Relaxed structures from a DFT study of interstitial O in amorphous In-Ga oxide (In:Ga = 3:1)

They can include metastable forms and reference structures, such as a clean host or a free molecule. Learned potentials proposed many of the starting structures, and made any amorphous part.

A periodic cell (Ga18In54O109), relaxed in r2SCAN:
181
Lattice="13.3473 0 0 0 13.3473 0 0 0 13.3473" pbc="T T T"
In 8.523 12.118 0.087
O 10.222 0.254 0.248
O 3.651 4.852 0.284
In 7.943 7.036 0.312
Ga 5.531 5.163 0.5
O 7.333 0.573 0.589
O 4.355 0.636 0.818
O 1.887 1.647 0.825
In 3.785 2.701 0.817
In 10.371 9.727 0.829
O 5.814 3.388 0.915
In 0.293 10.978 0.897
In 1.931 5.837 1.163
O 7.011 11.072 1.163
O 9.424 5.992 1.269
In 3.007 9.144 1.257
O 11.564 3.921 1.447
O 0.043 6.853 1.364
In 0.097 2.568 1.503
O 6.297 6.463 1.559
In 2.565 13.168 1.669
O 8.901 8.578 1.781
In 7.434 2.357 1.877
O 9.633 11.553 1.897
O 5.031 9.346 2.01
O 3.181 11.178 2.037
O 11.956 10.009 2.147
Ga 10.383 0.066 2.154
O 3.139 7.19 2.265
O 1.214 9.453 2.328
O 11.853 1.365 2.354
O 1.055 4.406 2.449
O 0.707 12.324 2.496
O 9.096 1.25 2.764
In 12.48 5.325 2.832
Ga 9.57 7.096 2.764
O 3.651 3.04 2.942
In 8.017 10.333 2.881
O 8.444 3.872 3.008
In 12.954 8.262 2.989
In 5.031 11.312 3.042
In 5.507 7.564 3.118
In 10.372 2.84 3.236
O 11.301 7.032 3.227
O 1.032 1.856 3.388
O 3.926 13.313 3.496
O 6.353 1.68 3.617
Ga 11.264 10.887 3.668
O 11.21 12.678 3.74
Ga 4.545 1.704 3.759
In 1.768 10.914 3.836
O 6.837 11.825 3.824
In 13.096 0.366 3.879
Ga 7.567 5.134 4.011
O 6.845 8.963 3.964
O 5.793 5.62 4.135
O 8.447 6.767 4.145
In 1.996 3.451 4.248
O 11.868 3.859 4.193
In 2.44 7.098 4.226
O 9.705 10.054 4.24
O 0.418 6.604 4.281
O 12.936 10.601 4.582
O 3.8 10.945 4.785
In 7.098 0.223 4.927
O 4.301 7.749 4.948
O 12.685 9.19 4.987
O 2.042 9.08 5.079
O 1.512 12.63 5.133
O 2.773 5.248 5.215
O 3.861 1.8 5.552
O 10.095 2.182 5.552
O 7.955 4.588 5.718
In 7.547 8.158 5.704
In 3.571 12.931 5.673
Ga 3.958 9.41 5.799
Ga 9.328 10.949 5.803
O 12.477 0.842 5.857
O 8.729 12.684 5.854
In 4.758 5.713 5.972
O 0.759 3.539 6.093
Ga 8.586 2.975 6.171
In 12.014 3.058 6.16
In 0.385 5.679 6.239
O 5.569 12.879 6.316
Ga 0.726 9.096 6.354
O 10.963 11.333 6.444
In 10.611 0.152 6.547
O 7.186 1.794 6.461
O 5.713 9.568 6.535
O 11.696 5.332 6.568
O 6.336 6.905 6.891
O 8.286 9.897 6.862
In 0.49 12.696 6.921
In 5.03 2.244 7.202
O 9.014 7.125 7.2
O 0.629 7.544 7.275
O 0.443 10.545 7.393
In 6.484 11.315 7.436
O 5.504 4.288 7.466
Ga 10.752 6.515 7.534
In 7.704 5.426 7.639
O 3.297 9.338 7.577
O 3.85 6.498 7.823
O 2.709 12.388 7.776
O 8.745 3.527 7.968
O 1.013 1.083 8.054
O 11.318 8.251 8.115
O 0.929 5.165 8.237
In 5.172 8.317 8.204
In 11.85 10.618 8.198
O 12.175 12.711 8.229
O 11.951 2.691 8.301
In 1.32 3.158 8.309
O 9.729 0.786 8.376
In 7.798 1.486 8.57
O 3.261 2.248 8.63
In 9.019 8.839 8.602
Ga 3.242 10.815 8.695
Ga 2.28 6.267 8.76
O 5.801 1.387 8.923
O 7.468 12.512 8.907
O 5.046 11.11 9.011
Ga 2.483 0.423 9.075
O 10.384 5.561 9.137
O 7.013 8.841 9.171
In 13.095 7.932 9.26
In 10.364 3.441 9.426
In 4.988 5.294 9.358
O 10.061 10.631 9.37
In 12.678 0.959 9.473
O 7.131 5.819 9.635
O 1.675 7.586 9.846
In 9.514 12.591 9.803
O 2.992 4.959 9.939
O 12.714 9.901 10.13
O 4.731 7.505 10.2
O 2.503 10.309 10.291
In 5.762 12.634 10.282
O 0.562 2.601 10.356
O 8.537 2.664 10.403
O 1.003 13.133 10.404
O 3.683 0.172 10.462
In 4.554 2.148 10.522
O 9.573 8.1 10.491
Ga 10.474 6.503 10.729
O 11.159 0.297 10.774
O 5.57 3.9 10.77
In 6.787 7.603 10.815
O 12.302 6.856 10.913
In 2.963 8.393 11.227
In 10.859 9.679 11.195
In 7.554 4.389 11.284
In 0.886 11.164 11.315
O 11.181 3.698 11.474
O 8.365 12.92 11.467
O 6.073 1.077 11.613
Ga 12.883 3.155 11.794
In 2.363 4.606 11.825
O 9.272 5.703 11.887
O 3.099 2.579 12.006
In 1.719 0.895 12.126
In 8.235 1.489 12.151
O 5.648 11.785 12.246
O 6.553 5.861 12.416
Ga 11.693 0.043 12.515
O 1.912 6.706 12.499
O 7.215 8.608 12.532
O 9.572 10.591 12.495
O 12.415 11.662 12.627
O 12.922 1.478 12.75
In 13.3 7.607 12.695
O 4.038 8.973 12.836
O 1.075 9.481 12.8
O 0.627 4.132 12.918
O 11.463 8.549 12.881
Ga 5.705 0.061 13.146
O 1.717 12.32 13.092
O 8.428 3.252 13.22
In 10.17 4.426 13.344
In 5.809 9.939 13.298

A periodic cell (Ga18In54O109), relaxed in HSE06:
181
Lattice="13.3473 0 0 0 13.3473 0 0 0 13.3473" pbc="T T T"
In 8.594 12.13 0.097
O 10.288 0.21 0.262
O 3.64 4.829 0.307
In 7.897 7.021 0.328
Ga 5.523 5.142 0.514
O 7.344 0.567 0.592
O 4.364 0.629 0.831
In 10.356 9.676 0.799
O 1.894 1.638 0.858
In 3.785 2.685 0.853
In 0.31 10.979 0.891
O 5.805 3.375 0.951
O 7.121 11.014 1.094
In 1.939 5.869 1.162
O 9.376 5.975 1.258
In 3.031 9.156 1.29
O 11.553 3.949 1.434
O 0.054 6.864 1.35
In 0.111 2.587 1.502
O 6.241 6.482 1.551
In 2.586 13.147 1.671
O 8.902 8.557 1.776
In 7.428 2.34 1.899
O 9.695 11.516 1.926
O 5.056 9.366 2.023
Ga 10.435 0.109 2.143
O 11.967 9.986 2.074
O 3.18 11.167 2.075
O 3.123 7.21 2.278
O 1.218 9.461 2.325
O 11.883 1.412 2.354
O 1.058 4.431 2.429
O 0.722 12.331 2.49
O 9.137 1.291 2.712
In 12.483 5.33 2.822
Ga 9.566 7.075 2.752
In 8.015 10.326 2.868
O 3.651 3.011 2.978
O 8.421 3.865 3.023
In 12.951 8.265 2.962
In 5.515 7.577 3.138
In 4.996 11.296 3.106
In 10.371 2.876 3.22
O 11.307 7.028 3.168
O 1.006 1.908 3.41
Ga 11.201 10.913 3.529
O 3.912 13.298 3.52
O 6.355 1.635 3.629
O 11.253 12.697 3.692
Ga 4.547 1.678 3.793
In 1.728 10.915 3.849
O 6.825 11.836 3.75
In 13.113 0.384 3.874
Ga 7.571 5.136 4.034
O 6.868 8.951 3.973
In 1.983 3.495 4.229
O 11.834 3.898 4.194
O 5.807 5.652 4.152
O 8.468 6.756 4.153
In 2.427 7.11 4.235
O 9.7 10.075 4.229
O 0.417 6.603 4.285
O 12.859 10.588 4.519
O 3.766 10.93 4.814
O 4.282 7.761 4.947
O 12.657 9.206 4.926
In 7.07 0.181 4.951
O 2.01 9.081 5.088
O 1.509 12.625 5.141
O 2.794 5.257 5.191
O 3.912 1.738 5.596
O 10.09 2.198 5.563
O 7.935 4.573 5.735
In 7.551 8.157 5.715
In 3.572 12.908 5.702
O 12.463 0.843 5.844
Ga 3.939 9.401 5.826
Ga 9.346 10.953 5.796
O 8.754 12.69 5.786
In 4.757 5.73 5.975
In 12.004 3.067 6.149
O 0.742 3.564 6.081
Ga 8.571 2.963 6.186
In 0.365 5.694 6.252
Ga 0.649 9.097 6.316
O 5.583 12.783 6.306
In 10.599 0.17 6.542
O 7.179 1.775 6.474
O 10.937 11.37 6.499
O 11.697 5.337 6.59
O 5.705 9.552 6.551
O 6.341 6.903 6.887
O 8.294 9.898 6.852
In 0.478 12.712 6.912
In 5.032 2.27 7.229
O 9.011 7.122 7.21
O 0.574 7.562 7.265
O 0.404 10.554 7.351
O 5.481 4.301 7.46
Ga 10.75 6.521 7.548
In 6.479 11.275 7.481
In 7.704 5.433 7.64
O 3.307 9.329 7.6
O 3.869 6.495 7.848
O 2.708 12.384 7.789
O 1.023 1.09 8.044
O 8.726 3.53 7.979
O 11.307 8.251 8.127
O 1.002 5.165 8.207
In 5.175 8.306 8.212
In 11.851 10.659 8.22
O 12.209 12.729 8.239
O 11.891 2.668 8.28
In 1.332 3.157 8.286
O 9.688 0.736 8.365
In 7.791 1.482 8.577
O 3.256 2.26 8.648
In 9.03 8.846 8.595
Ga 3.238 10.809 8.704
Ga 2.308 6.271 8.802
O 5.805 1.406 8.924
O 7.438 12.489 8.949
O 5.037 11.084 9.035
Ga 2.481 0.428 9.081
O 10.384 5.558 9.141
O 7.026 8.829 9.157
In 13.102 7.957 9.253
In 10.355 3.453 9.429
In 4.995 5.278 9.361
O 10.059 10.638 9.377
In 12.685 0.979 9.464
O 7.113 5.824 9.633
O 1.678 7.606 9.848
In 9.505 12.587 9.82
O 3.02 4.993 9.996
O 12.709 9.911 10.118
O 4.734 7.534 10.211
O 0.526 2.64 10.303
O 2.49 10.312 10.298
In 5.734 12.609 10.299
O 3.714 0.165 10.432
O 8.53 2.668 10.4
O 1.033 13.167 10.422
In 4.558 2.134 10.533
O 9.578 8.1 10.475
O 5.589 3.875 10.747
Ga 10.483 6.509 10.726
O 11.18 0.285 10.754
In 6.783 7.608 10.8
O 12.312 6.873 10.894
In 2.964 8.407 11.241
In 10.864 9.658 11.176
In 7.56 4.397 11.275
In 0.897 11.18 11.32
O 11.178 3.691 11.471
O 8.408 12.944 11.498
O 6.063 1.054 11.622
Ga 12.882 3.156 11.774
In 2.371 4.587 11.852
O 9.281 5.691 11.868
O 3.098 2.554 12.016
In 8.172 1.504 12.136
In 1.717 0.889 12.165
O 5.634 11.778 12.262
O 6.55 5.826 12.433
Ga 11.723 0.039 12.487
O 1.911 6.7 12.504
O 7.189 8.574 12.526
O 9.634 10.612 12.485
O 12.482 11.685 12.609
O 12.947 1.478 12.723
In 13.304 7.616 12.685
O 11.451 8.517 12.85
O 1.055 9.487 12.783
O 0.632 4.108 12.904
O 4.022 9.01 12.855
O 1.755 12.32 13.104
Ga 5.717 0.044 13.166
O 8.418 3.247 13.203
In 10.151 4.421 13.332
In 5.822 9.939 13.3

A periodic cell (Ga18In54O109, charge -1, net moment 1 μB), relaxed in r2SCAN:
181
Lattice="13.3473 0 0 0 13.3473 0 0 0 13.3473" pbc="T T T"
In 10.183 4.436 0.011
In 5.795 9.893 0.015
O 9.989 0.383 0.055
In 8.383 12.086 0.085
O 3.66 4.879 0.334
In 7.986 7.011 0.321
O 7.302 0.576 0.563
Ga 5.545 5.141 0.554
O 4.337 0.633 0.821
O 1.879 1.606 0.829
In 3.767 2.703 0.832
In 10.37 9.785 0.906
In 0.168 11.051 0.924
O 5.816 3.361 0.95
O 12.069 12.666 1.026
In 1.896 5.824 1.172
In 2.986 9.114 1.232
O 9.456 5.976 1.316
O 6.865 11.087 1.314
O 0.015 6.841 1.363
In 0.101 2.523 1.514
O 11.57 3.875 1.454
O 6.361 6.418 1.6
In 2.579 13.115 1.644
O 8.902 8.573 1.804
In 7.454 2.295 1.879
O 9.505 11.584 1.864
O 5.009 9.244 2.029
O 3.287 11.152 1.972
Ga 10.488 13.243 2.114
O 11.938 10.024 2.239
O 3.104 7.161 2.276
O 1.242 9.45 2.323
O 11.875 1.321 2.419
O 1.03 4.386 2.466
O 0.857 12.242 2.614
O 9.173 1.146 2.719
In 12.454 5.318 2.83
Ga 9.582 7.108 2.797
In 8.046 10.323 2.94
O 3.647 3.012 2.957
O 8.444 3.797 3.04
In 12.961 8.283 2.985
In 5.114 11.276 3.002
In 5.53 7.525 3.147
In 10.375 2.76 3.245
O 11.311 7.04 3.276
O 1.026 1.837 3.428
O 3.935 13.272 3.507
O 6.357 1.625 3.615
Ga 4.542 1.666 3.762
In 1.892 10.836 3.822
O 11.331 12.492 3.801
In 13.147 0.279 3.893
Ga 7.584 5.102 4.015
O 6.862 8.929 3.989
Ga 11.431 10.695 4.028
O 6.86 11.757 3.97
O 5.804 5.581 4.145
O 11.834 3.856 4.195
O 8.457 6.736 4.165
In 2.448 7.103 4.247
In 1.989 3.446 4.26
O 0.417 6.638 4.283
O 9.697 9.994 4.294
O 12.842 9.657 4.682
O 3.867 10.904 4.779
In 7.11 0.209 4.962
O 4.312 7.731 4.982
O 2.063 9.074 5.143
O 2.785 5.236 5.202
O 1.504 12.495 5.198
O 3.851 1.769 5.554
O 10.1 2.173 5.557
O 7.961 4.579 5.735
In 7.567 8.154 5.74
In 3.566 12.893 5.67
Ga 3.973 9.392 5.849
Ga 9.317 10.941 5.829
O 12.503 0.843 5.857
O 8.78 12.687 5.866
In 4.761 5.678 5.974
O 0.743 3.583 6.111
Ga 8.597 2.971 6.191
In 12.015 3.063 6.16
In 0.334 5.733 6.238
Ga 0.533 9.199 6.185
O 11.047 11.251 6.32
O 5.552 12.901 6.346
In 10.638 0.149 6.531
O 7.197 1.788 6.475
O 11.654 5.338 6.582
O 5.753 9.55 6.561
O 6.332 6.879 6.9
O 8.307 9.903 6.926
In 0.484 12.715 6.978
In 5.007 2.182 7.225
O 8.979 7.129 7.232
O 0.445 7.658 7.158
O 0.398 10.587 7.351
In 6.472 11.323 7.434
O 5.493 4.241 7.464
Ga 10.72 6.529 7.552
In 7.7 5.42 7.662
O 3.402 9.393 7.664
O 3.861 6.476 7.822
O 2.722 12.415 7.848
O 8.745 3.537 7.993
O 0.967 1.108 8.072
O 11.253 8.275 8.11
O 0.92 5.239 8.224
In 5.199 8.273 8.225
In 11.832 10.611 8.198
O 12.074 12.732 8.217
O 9.754 0.862 8.349
O 11.969 2.743 8.314
In 1.288 3.199 8.328
In 7.803 1.513 8.588
O 3.242 2.248 8.625
In 9.025 8.854 8.681
Ga 2.314 6.261 8.786
Ga 3.332 10.876 8.782
O 7.588 12.515 8.782
O 5.798 1.335 8.946
Ga 2.409 0.451 9.118
O 5.125 11.245 9.099
O 10.371 5.6 9.175
In 13.077 7.92 9.216
O 7.009 8.796 9.237
In 10.372 3.473 9.449
In 4.992 5.23 9.352
O 10.082 10.676 9.398
In 12.626 0.979 9.496
O 7.12 5.773 9.666
O 1.68 7.624 9.783
In 9.584 12.653 9.77
O 2.984 4.938 9.94
O 12.733 9.862 10.071
O 4.706 7.456 10.214
O 2.541 10.33 10.339
O 0.569 2.626 10.357
O 8.573 2.629 10.441
In 6.133 12.598 10.37
O 0.863 13.095 10.38
In 4.528 2.098 10.553
O 9.641 8.182 10.555
O 3.409 0.295 10.651
O 11.09 0.433 10.823
O 5.567 3.848 10.765
Ga 10.479 6.56 10.773
O 12.321 6.871 10.921
In 6.738 7.539 10.869
In 2.95 8.385 11.217
In 7.536 4.316 11.343
In 10.916 9.826 11.283
In 0.855 11.141 11.295
O 8.24 12.867 11.352
O 11.198 3.748 11.488
O 6.042 1.041 11.591
Ga 12.902 3.183 11.812
In 2.392 4.637 11.853
O 9.265 5.744 11.925
In 1.729 0.881 12.09
O 3.109 2.648 12.063
In 8.52 1.426 12.215
O 12.243 11.523 12.279
O 5.751 11.756 12.307
O 6.548 5.823 12.444
O 1.914 6.74 12.494
Ga 11.662 0.038 12.592
O 7.181 8.567 12.572
O 9.457 10.554 12.567
O 12.914 1.519 12.737
In 13.279 7.643 12.707
O 4.03 8.968 12.821
O 1.025 9.512 12.837
O 0.641 4.182 12.929
O 11.448 8.591 12.935
Ga 5.677 0.088 13.132
O 1.577 12.313 13.102
O 8.434 3.266 13.215

A periodic cell (Ga18In54O109, charge -1, net moment 1 μB), relaxed in HSE06:
181
Lattice="13.3473 0 0 0 13.3473 0 0 0 13.3473" pbc="T T T"
In 10.177 4.443 0
In 5.797 9.883 0.019
O 10.028 0.372 0.05
In 8.398 12.08 0.084
In 7.955 6.995 0.329
O 3.651 4.868 0.358
O 7.317 0.582 0.542
Ga 5.538 5.127 0.571
O 4.344 0.626 0.819
O 1.877 1.593 0.843
In 3.763 2.69 0.849
In 10.369 9.774 0.888
In 0.206 11.029 0.922
O 5.808 3.352 0.981
O 12.11 12.633 0.989
In 1.892 5.847 1.17
O 9.428 5.973 1.305
In 3.021 9.106 1.285
O 6.906 11.053 1.286
O 11.57 3.89 1.435
O 0.019 6.854 1.356
In 0.095 2.519 1.507
O 6.32 6.439 1.592
In 2.595 13.099 1.634
O 8.913 8.571 1.802
O 9.529 11.585 1.847
In 7.445 2.276 1.902
O 3.303 11.145 1.987
O 5.031 9.243 2.059
Ga 10.501 13.256 2.088
O 11.949 10.002 2.204
O 3.075 7.169 2.292
O 1.251 9.464 2.321
O 11.873 1.325 2.4
O 1.021 4.403 2.444
O 0.876 12.25 2.613
O 9.188 1.165 2.68
In 12.448 5.313 2.819
Ga 9.586 7.103 2.785
In 8.056 10.328 2.93
O 3.634 2.977 2.976
In 12.974 8.277 2.977
In 5.107 11.269 3.029
O 8.431 3.785 3.05
In 10.376 2.76 3.231
O 11.323 7.034 3.235
In 5.569 7.534 3.178
O 0.98 1.882 3.437
O 3.927 13.256 3.517
O 6.354 1.588 3.625
Ga 4.54 1.642 3.782
In 1.898 10.848 3.828
O 11.363 12.482 3.755
In 13.143 0.293 3.872
O 6.861 11.769 3.919
Ga 7.608 5.099 4.04
O 6.903 8.923 4.008
Ga 11.431 10.689 3.964
In 1.968 3.483 4.229
O 11.795 3.878 4.189
O 5.835 5.607 4.167
O 8.482 6.728 4.167
O 0.425 6.634 4.293
In 2.448 7.104 4.262
O 9.703 10.024 4.281
O 12.812 9.641 4.664
O 3.862 10.89 4.788
In 7.087 0.183 4.99
O 4.306 7.738 4.984
O 2.047 9.079 5.141
O 2.819 5.231 5.173
O 1.52 12.494 5.206
O 3.896 1.713 5.584
O 10.095 2.18 5.573
In 3.577 12.875 5.688
O 12.487 0.835 5.833
O 7.969 4.571 5.758
In 7.58 8.151 5.76
Ga 9.325 10.948 5.824
O 8.789 12.692 5.829
Ga 3.971 9.389 5.864
In 4.767 5.691 5.976
In 12.005 3.069 6.142
O 0.723 3.607 6.091
Ga 8.589 2.958 6.216
Ga 0.506 9.204 6.17
In 0.312 5.749 6.253
O 11.029 11.281 6.349
O 5.565 12.819 6.339
In 10.627 0.159 6.537
O 7.189 1.779 6.488
O 11.655 5.349 6.602
O 5.753 9.536 6.582
O 6.34 6.876 6.901
O 8.319 9.899 6.92
In 0.468 12.728 6.955
In 4.999 2.211 7.244
O 8.979 7.129 7.247
O 0.426 7.672 7.16
O 0.368 10.602 7.32
O 5.472 4.252 7.453
In 6.462 11.293 7.473
Ga 10.721 6.539 7.568
In 7.705 5.428 7.669
O 3.415 9.4 7.675
O 3.881 6.478 7.845
O 2.724 12.416 7.865
O 8.721 3.538 8.016
O 0.962 1.112 8.053
O 11.252 8.278 8.118
O 0.989 5.231 8.194
In 5.201 8.264 8.234
In 11.828 10.645 8.202
O 12.085 12.754 8.208
O 9.705 0.825 8.337
O 11.911 2.725 8.288
In 1.292 3.195 8.298
In 7.785 1.516 8.605
O 3.228 2.262 8.626
In 9.031 8.865 8.683
Ga 2.334 6.272 8.817
Ga 3.328 10.878 8.797
O 7.568 12.487 8.813
O 5.789 1.351 8.935
Ga 2.385 0.458 9.118
O 5.117 11.239 9.128
O 10.371 5.601 9.182
In 13.081 7.955 9.219
O 7.019 8.775 9.234
In 4.997 5.208 9.349
O 10.084 10.69 9.402
In 12.62 0.994 9.48
In 10.364 3.486 9.454
O 7.098 5.771 9.667
O 1.676 7.634 9.794
In 9.569 12.653 9.776
O 3.014 4.982 9.99
O 12.722 9.884 10.055
O 4.7 7.498 10.228
O 0.534 2.649 10.303
O 2.521 10.333 10.345
In 6.147 12.564 10.396
O 0.844 13.111 10.387
O 8.579 2.621 10.452
O 9.657 8.194 10.543
In 4.519 2.084 10.559
O 3.363 0.323 10.657
O 5.586 3.817 10.735
O 11.083 0.446 10.798
Ga 10.483 6.573 10.771
O 12.324 6.896 10.913
In 6.721 7.531 10.863
In 2.944 8.403 11.234
In 7.535 4.302 11.346
In 10.919 9.831 11.277
In 0.839 11.154 11.289
O 8.254 12.883 11.37
O 11.196 3.738 11.485
O 6.006 0.996 11.57
Ga 12.906 3.185 11.786
In 2.403 4.634 11.876
O 9.272 5.74 11.912
In 1.733 0.871 12.102
O 3.113 2.648 12.079
In 8.575 1.426 12.23
O 12.238 11.541 12.263
O 5.757 11.741 12.323
Ga 11.683 0.041 12.55
O 6.547 5.788 12.457
O 1.911 6.748 12.507
O 7.15 8.532 12.572
O 9.464 10.552 12.56
O 12.935 1.516 12.707
In 13.276 7.653 12.704
O 4.005 9.001 12.849
O 0.984 9.526 12.812
O 0.643 4.175 12.9
O 11.447 8.597 12.917
Ga 5.687 0.082 13.133
O 1.589 12.306 13.104
O 8.444 3.264 13.2

A periodic cell (Ga18In54O109, charge -2), relaxed in r2SCAN:
181
Lattice="13.3473 0 0 0 13.3473 0 0 0 13.3473" pbc="T T T"
In 10.137 4.428 0.035
In 8.43 12.148 0.124
O 3.654 4.815 0.304
In 7.986 7.026 0.307
Ga 5.538 5.128 0.542
O 7.25 0.567 0.62
O 4.302 0.633 0.797
In 3.767 2.687 0.84
O 1.849 1.633 0.889
In 10.378 9.844 0.913
In 0.033 11.2 0.933
O 5.811 3.358 0.971
O 11.872 12.612 1.024
In 1.879 5.779 1.142
In 2.957 9.139 1.148
O 9.432 5.987 1.331
O 6.864 11.096 1.291
O 0.017 6.835 1.354
O 11.555 3.907 1.462
In 0.059 2.53 1.592
O 6.346 6.421 1.581
In 2.576 13.13 1.68
O 8.907 8.597 1.784
In 7.464 2.288 1.891
O 9.47 11.602 1.926
O 4.986 9.252 2.014
O 3.275 11.157 1.97
O 3.048 7.182 2.22
O 1.166 9.539 2.17
Ga 10.547 13.256 2.196
O 11.891 10.037 2.295
O 1.018 4.387 2.493
O 11.858 1.413 2.578
O 0.836 12.292 2.624
O 9.171 1.138 2.751
In 12.442 5.342 2.843
Ga 9.579 7.14 2.792
In 12.966 8.309 2.939
In 8.045 10.337 2.944
O 3.657 3.027 2.962
O 8.443 3.806 3.044
In 5.113 11.263 2.98
In 5.533 7.539 3.121
In 10.368 2.779 3.298
O 11.309 7.076 3.264
O 1.07 1.825 3.474
O 3.95 13.287 3.498
O 6.361 1.642 3.629
Ga 4.549 1.683 3.769
In 1.869 10.834 3.773
In 13.147 0.301 3.937
O 11.334 12.496 3.883
Ga 7.591 5.119 4.013
O 6.864 8.931 3.979
O 6.844 11.758 3.971
O 5.81 5.592 4.134
Ga 11.42 10.689 4.067
O 11.811 3.926 4.242
O 8.463 6.753 4.167
In 2.441 7.081 4.202
In 2 3.449 4.28
O 0.406 6.651 4.275
O 9.682 9.985 4.334
O 12.861 9.659 4.671
O 3.863 10.904 4.752
In 7.135 0.212 4.947
O 4.307 7.721 4.94
O 2.06 9.067 5.055
O 2.795 5.239 5.186
O 1.513 12.495 5.177
O 3.855 1.779 5.557
O 10.114 2.168 5.578
In 3.579 12.886 5.647
O 7.966 4.59 5.734
In 7.561 8.166 5.748
Ga 3.984 9.382 5.797
O 12.521 0.86 5.902
Ga 9.317 10.933 5.866
O 8.777 12.678 5.9
In 4.762 5.694 5.963
O 0.751 3.591 6.128
Ga 8.61 2.983 6.186
In 12.023 3.066 6.184
In 0.316 5.734 6.231
Ga 0.565 9.192 6.16
O 11.049 11.242 6.349
O 5.561 12.916 6.343
O 7.223 1.788 6.454
O 5.756 9.541 6.532
In 10.665 0.129 6.556
O 11.648 5.328 6.624
O 6.32 6.887 6.896
O 8.299 9.905 6.966
In 0.537 12.72 6.981
O 0.471 7.653 7.134
In 5.033 2.199 7.206
O 8.963 7.13 7.251
O 0.43 10.583 7.315
O 5.499 4.258 7.45
In 6.492 11.324 7.41
Ga 10.698 6.521 7.568
O 3.369 9.355 7.585
In 7.683 5.418 7.666
O 3.846 6.461 7.809
O 2.74 12.405 7.784
O 8.769 3.539 7.982
O 1.011 1.107 8.105
O 11.258 8.254 8.095
O 0.887 5.242 8.231
In 5.189 8.298 8.226
In 11.872 10.605 8.203
O 12.164 12.712 8.23
O 11.961 2.717 8.338
O 9.776 0.787 8.382
In 1.293 3.202 8.368
In 7.845 1.484 8.566
O 3.255 2.255 8.652
In 9.04 8.852 8.731
Ga 3.333 10.848 8.695
Ga 2.304 6.249 8.778
O 7.503 12.547 8.82
O 5.86 1.482 8.937
O 5.14 11.086 9.03
Ga 2.516 0.435 9.109
O 10.349 5.606 9.202
In 13.074 7.878 9.198
In 4.963 5.224 9.343
O 7.022 8.734 9.253
O 10.106 10.678 9.394
In 12.667 0.951 9.524
In 10.374 3.483 9.463
O 7.093 5.752 9.667
O 1.676 7.606 9.776
In 9.524 12.613 9.847
O 2.945 4.875 9.9
O 12.788 9.822 10.006
O 4.658 7.441 10.185
O 2.577 10.346 10.271
In 5.916 12.613 10.325
O 3.816 0.104 10.381
O 0.517 2.647 10.395
O 8.566 2.649 10.428
O 1.08 13.179 10.421
In 4.561 2.101 10.55
O 9.737 8.227 10.592
O 11.155 0.302 10.827
O 5.493 3.903 10.843
Ga 10.482 6.567 10.799
O 12.329 6.843 10.933
In 6.648 7.523 10.895
In 7.513 4.328 11.332
In 2.875 8.412 11.251
In 11.036 9.869 11.294
In 0.946 11.132 11.284
O 8.158 12.836 11.38
O 11.164 3.765 11.514
O 6.086 1.106 11.639
In 2.37 4.555 11.823
Ga 12.846 3.176 11.862
O 9.249 5.772 11.946
O 3.061 2.517 12.018
In 1.58 0.923 12.207
In 8.373 1.437 12.189
O 12.414 11.461 12.188
O 5.633 11.769 12.288
O 6.532 5.845 12.44
O 1.905 6.611 12.466
O 7.213 8.591 12.547
O 1.275 9.335 12.623
O 9.574 10.665 12.558
Ga 11.593 13.308 12.649
In 13.32 7.614 12.684
O 12.856 1.501 12.777
O 4.113 8.873 12.8
O 0.648 4.114 12.966
O 11.565 8.679 12.987
Ga 5.663 0.08 13.131
O 1.581 12.313 13.143
O 8.374 3.295 13.201
O 9.903 0.479 13.333
In 5.807 9.912 13.333
